Relaxed structures from a DFT study of atomic H adsorbed on GaN(10-10), with one NH2 on each top Ga and one H on each top N

They can include metastable forms and reference structures, such as a clean host or a free molecule. Learned potentials proposed many of the starting structures, and made any amorphous part.

A slab (Ga48H37N60, net moment 1 μB), relaxed in r2SCAN+rVV10 with the first 72 atoms held:
145
Lattice="10.8451 0 0 -4.9375 9.0948 0 0 0 31" pbc="T T F"
H 2.153 0.94 5
H 4.947 2.454 5.001
H 7.739 3.969 5
H -0.313 5.485 5.001
H 2.476 7.003 5
H 5.271 8.517 5.001
H 4.32 0.944 5.148
H 7.113 2.458 5.148
H -0.94 3.975 5.149
H 1.854 5.49 5.149
H 4.644 7.007 5.148
H -3.407 8.523 5.148
N 1.445 0.383 5.471
N 4.237 1.899 5.471
N 7.03 3.414 5.471
N -1.023 4.93 5.472
N 1.769 6.446 5.472
N 4.561 7.962 5.471
H 8.385 1.216 6.479
H 0.332 2.733 6.479
H 3.125 4.248 6.479
H 5.918 5.764 6.479
H -2.135 7.279 6.479
H 0.656 8.796 6.479
Ga 1.394 0.711 7.309
Ga 4.186 2.227 7.309
Ga 6.979 3.743 7.309
Ga -1.074 5.258 7.309
Ga 1.718 6.775 7.31
Ga 4.51 8.29 7.309
N 8.537 0.934 7.448
N 0.484 2.45 7.448
N 3.276 3.966 7.448
N 6.068 5.481 7.448
N -1.985 6.997 7.448
N 0.807 8.513 7.448
Ga 6.809 0.778 8.312
N 3.084 0.95 8.274
Ga -1.244 2.294 8.312
N 5.876 2.466 8.274
Ga 1.548 3.81 8.312
N 8.668 3.982 8.274
Ga 4.341 5.326 8.312
N 0.615 5.498 8.275
Ga -3.712 6.841 8.312
N 3.407 7.013 8.274
Ga -0.92 8.357 8.312
N 6.199 8.529 8.274
N 7.122 0.198 10.128
Ga 2.789 1.514 10.105
N -0.93 1.714 10.127
Ga 5.582 3.03 10.106
N 1.862 3.23 10.127
Ga 8.374 4.546 10.106
N 4.654 4.745 10.127
Ga 0.321 6.062 10.106
N -3.399 6.261 10.127
Ga 3.113 7.577 10.106
N -0.607 7.777 10.128
Ga 5.905 9.093 10.105
Ga 5.421 0.001 11.048
N 1.697 0.198 11.031
Ga 8.213 1.517 11.047
N 4.489 1.714 11.031
Ga 0.16 3.033 11.048
N 7.282 3.229 11.032
Ga 2.952 4.549 11.048
N -0.771 4.745 11.031
Ga 5.745 6.064 11.048
N 2.021 6.261 11.031
Ga -2.309 7.58 11.048
N 4.813 7.777 11.031
Ga 1.39 0.759 12.858
N 8.523 0.955 12.886
Ga 4.186 2.277 12.856
N 0.46 2.471 12.889
Ga 6.983 3.793 12.858
N 3.255 3.989 12.885
Ga -1.074 5.303 12.861
N 6.051 5.505 12.886
Ga 1.718 6.822 12.859
N -2.007 7.014 12.883
Ga 4.513 8.336 12.861
N 0.788 8.534 12.885
Ga 6.823 0.76 13.784
N 3.093 0.955 13.787
Ga 9.608 2.272 13.811
N 5.891 2.47 13.785
Ga 1.553 3.793 13.796
N -2.163 3.987 13.799
Ga 4.348 5.309 13.795
N 0.627 5.508 13.797
Ga -3.704 6.823 13.803
N 3.417 7.022 13.799
Ga -0.92 8.335 13.781
N 6.209 8.536 13.802
Ga -0.005 0.017 15.614
N 7.12 0.197 15.644
Ga 2.761 1.542 15.588
Ga 5.579 3.069 15.585
N 1.844 3.235 15.638
Ga -2.481 4.568 15.608
N 4.648 4.754 15.635
Ga 0.312 6.08 15.606
N -3.396 6.27 15.648
Ga 3.112 7.591 15.609
N -0.618 7.78 15.636
N 9.899 1.706 15.668
Ga 5.399 0.021 16.463
N 1.716 0.186 16.508
N 4.491 1.718 16.47
N 7.291 3.21 16.499
N -0.758 4.734 16.499
N 2.039 6.238 16.511
N 4.833 7.748 16.507
Ga 8.21 1.5 16.605
Ga 0.166 3.006 16.598
Ga 2.971 4.499 16.588
Ga 5.768 6.016 16.597
Ga -2.304 7.557 16.603
H 1.53 0.569 17.442
H 4.323 2.099 17.408
H 7.103 3.606 17.429
H -0.911 5.061 17.455
H 1.883 6.515 17.482
H 4.663 8.029 17.473
N 3.305 3.84 18.334
N 6.128 5.368 18.337
N 8.183 0.937 18.443
N 0.467 2.42 18.379
N -1.873 7.079 18.4
N 0.632 8.753 18.441
H 2.593 3.167 18.609
H -0.361 1.943 18.727
H 5.391 4.743 18.657
H -2.391 6.242 18.667
H 0.245 7.838 18.694
H 1.63 8.92 18.688
H 9.005 0.436 18.77
H 5.023 0.348 18.956
H 0.61 3.195 19.022
H 6.24 6.083 19.049
H 8.086 1.732 19.072
H 3.327 4.547 19.063
H -2.199 7.79 19.054

A slab (Ga48H36N60), relaxed in r2SCAN+rVV10 with the first 72 atoms held:
144
Lattice="10.8451 0 0 -4.9375 9.0948 0 0 0 31" pbc="T T F"
H 2.153 0.94 5
H 4.947 2.454 5.001
H 7.739 3.969 5
H -0.313 5.485 5.001
H 2.476 7.003 5
H 5.271 8.517 5.001
H 4.32 0.944 5.148
H 7.113 2.458 5.148
H -0.94 3.975 5.149
H 1.854 5.49 5.149
H 4.644 7.007 5.148
H -3.407 8.523 5.148
N 1.445 0.383 5.471
N 4.237 1.899 5.471
N 7.03 3.414 5.471
N -1.023 4.93 5.472
N 1.769 6.446 5.472
N 4.561 7.962 5.471
H 8.385 1.216 6.479
H 0.332 2.733 6.479
H 3.125 4.248 6.479
H 5.918 5.764 6.479
H -2.135 7.279 6.479
H 0.656 8.796 6.479
Ga 1.394 0.711 7.309
Ga 4.186 2.227 7.309
Ga 6.979 3.743 7.309
Ga -1.074 5.258 7.309
Ga 1.718 6.775 7.31
Ga 4.51 8.29 7.309
N 8.537 0.934 7.448
N 0.484 2.45 7.448
N 3.276 3.966 7.448
N 6.068 5.481 7.448
N -1.985 6.997 7.448
N 0.807 8.513 7.448
Ga 6.809 0.778 8.312
N 3.084 0.95 8.274
Ga -1.244 2.294 8.312
N 5.876 2.466 8.274
Ga 1.548 3.81 8.312
N 8.668 3.982 8.274
Ga 4.341 5.326 8.312
N 0.615 5.498 8.275
Ga -3.712 6.841 8.312
N 3.407 7.013 8.274
Ga -0.92 8.357 8.312
N 6.199 8.529 8.274
N 7.122 0.198 10.128
Ga 2.789 1.514 10.105
N -0.93 1.714 10.127
Ga 5.582 3.03 10.106
N 1.862 3.23 10.127
Ga 8.374 4.546 10.106
N 4.654 4.745 10.127
Ga 0.321 6.062 10.106
N -3.399 6.261 10.127
Ga 3.113 7.577 10.106
N -0.607 7.777 10.128
Ga 5.905 9.093 10.105
Ga 5.421 0.001 11.048
N 1.697 0.198 11.031
Ga 8.213 1.517 11.047
N 4.489 1.714 11.031
Ga 0.16 3.033 11.048
N 7.282 3.229 11.032
Ga 2.952 4.549 11.048
N -0.771 4.745 11.031
Ga 5.745 6.064 11.048
N 2.021 6.261 11.031
Ga -2.309 7.58 11.048
N 4.813 7.777 11.031
Ga 1.393 0.76 12.864
N 8.52 0.956 12.877
Ga 4.185 2.274 12.864
N 0.465 2.472 12.879
Ga 6.977 3.79 12.861
N 3.256 3.986 12.877
Ga -1.074 5.305 12.864
N 6.049 5.503 12.876
Ga 1.718 6.823 12.861
N -2.004 7.018 12.877
Ga 4.51 8.338 12.864
N 0.788 8.535 12.876
Ga 6.818 0.758 13.797
N 3.093 0.956 13.788
Ga 9.61 2.272 13.802
N 5.887 2.47 13.784
Ga 1.558 3.789 13.802
N 8.676 3.983 13.779
Ga 4.349 5.305 13.797
N 0.631 5.503 13.779
Ga 7.14 6.822 13.799
N 3.419 7.018 13.784
Ga -0.912 8.338 13.798
N -4.634 8.536 13.789
Ga -0.001 0.013 15.61
N 7.127 0.202 15.623
Ga 2.779 1.523 15.609
N -0.925 1.71 15.636
Ga 5.574 3.049 15.602
N 1.861 3.222 15.636
Ga 8.362 4.568 15.597
N 4.646 4.743 15.624
Ga 0.312 6.085 15.597
N 7.436 6.264 15.624
Ga 3.105 7.596 15.602
N -0.605 7.787 15.623
N -0.757 4.722 16.442
N 1.719 0.161 16.5
N 4.504 1.687 16.479
N 7.295 3.202 16.486
N 2.038 6.236 16.486
N 4.83 7.75 16.479
Ga 8.235 1.49 16.587
Ga 0.167 3.019 16.583
Ga 2.963 4.516 16.587
Ga 5.758 6.023 16.587
Ga -2.279 7.526 16.594
Ga 0.51 9.063 16.586
H 1.524 0.521 17.44
H 4.367 2.042 17.427
H 7.122 3.593 17.42
H -0.976 5.126 17.368
H 1.806 6.592 17.421
H 4.606 8.06 17.428
N 8.528 0.847 18.344
N 3.341 3.925 18.346
N 6.07 5.392 18.331
N -1.864 6.777 18.254
N 0.866 8.464 18.333
N 0.451 2.495 18.382
H 9.505 0.842 18.613
H 2.82 3.098 18.615
H 5.312 4.769 18.607
H 1.808 8.748 18.604
H -2.619 6.441 18.834
H -1.147 7.222 18.811
H -0.442 2.465 18.865
H 0.968 3.224 18.864
H 6.121 6.114 19.041
H 0.241 8.834 19.042
H 8.04 1.366 19.066
H 3.164 4.617 19.067
